Relaxed structures from a DFT study of the gas-phase ligand exchange MoF5 + Zn(C2H5)2 → Mo(C2H5)F4 + Zn(C2H5)F

They can include metastable forms and fragments. Learned potentials proposed many of the starting structures.

A free molecule (2 C, 4 F, 5 H and 1 Mo atoms, doublet), relaxed in ωB97X-D3(BJ):
12
pbc="F F F"
Mo 0.979 0.028 1.014
C 0.102 -0.376 -0.801
H 0.711 0.108 -1.58
H 0.082 -1.468 -0.937
C -1.307 0.223 -0.722
H -1.834 0.048 -1.673
H -1.278 1.311 -0.555
H -1.905 -0.242 0.077
F -0.155 0.832 2.178
F 2.701 -0.524 1.011
F 1.494 1.715 0.354
F 0.41 -1.655 1.634

The products' complex (4 C, 5 F, 10 H, 1 Mo and 1 Zn atoms, doublet), relaxed in ωB97X-D3(BJ):
21
pbc="F F F"
Mo 1.515 1.433 0.441
F 1.351 -0.024 -0.971
F 1.435 2.561 1.867
F -0.304 0.747 0.778
F 3.244 1.886 -0.027
F 1.892 -0.304 1.326
Zn 0.365 -1.284 0.304
C -0.631 -2.959 0.352
H 0.096 -3.787 0.4
H -1.153 -3.07 -0.614
C -1.63 -3.053 1.514
H -1.129 -2.98 2.493
H -2.18 -4.01 1.502
H -2.38 -2.246 1.476
C 0.768 2.455 -1.18
H 1.514 2.402 -1.987
H 0.913 3.422 -0.635
C -0.651 2.247 -1.659
H -1.381 2.356 -0.845
H -0.899 2.97 -2.453
H -0.755 1.237 -2.083

An intermediate (4 C, 5 F, 10 H, 1 Mo and 1 Zn atoms, doublet), relaxed in ωB97X-D3(BJ):
21
pbc="F F F"
Mo 0.169 -1.196 2.146
F 1.623 -0.601 0.965
F -0.212 0.572 2.384
F -1.24 -1.775 3.204
F 0.335 -2.821 1.353
F 1.344 -1.322 3.56
Zn 0.258 -0.058 -0.595
C 0.987 0.945 -2.1
H 0.323 1.802 -2.303
H 0.928 0.304 -2.998
C 2.429 1.421 -1.876
H 2.818 1.974 -2.749
H 3.114 0.578 -1.691
H 2.508 2.09 -1.004
C -1.469 -0.901 0.263
H -1.487 -1.38 -0.742
H -1.889 -1.732 0.855
C -2.442 0.288 0.318
H -2.501 0.699 1.336
H -2.135 1.12 -0.34
H -3.46 -0.005 0.013

The products' complex (4 C, 5 F, 10 H, 1 Mo and 1 Zn atoms, doublet), relaxed in ωB97X-V:
21
pbc="F F F"
Mo -0.33 -0.81 1.969
F -0.445 0.983 1.158
F -0.46 -0.151 3.659
F -0.145 -2.571 2.49
F -0.068 -1.206 -0.01
F 1.562 -0.425 1.518
Zn 1.095 0.453 -0.317
C 1.927 1.493 -1.743
H 2.301 2.429 -1.29
H 1.127 1.796 -2.441
C 3.055 0.78 -2.503
H 3.482 1.425 -3.293
H 2.704 -0.143 -2.994
H 3.886 0.495 -1.836
C -2.253 -1.164 1.32
H -2.303 -2.205 0.962
H -2.616 -1.146 2.38
C -2.987 -0.19 0.424
H -2.967 0.836 0.82
H -2.525 -0.183 -0.577
H -4.04 -0.497 0.302
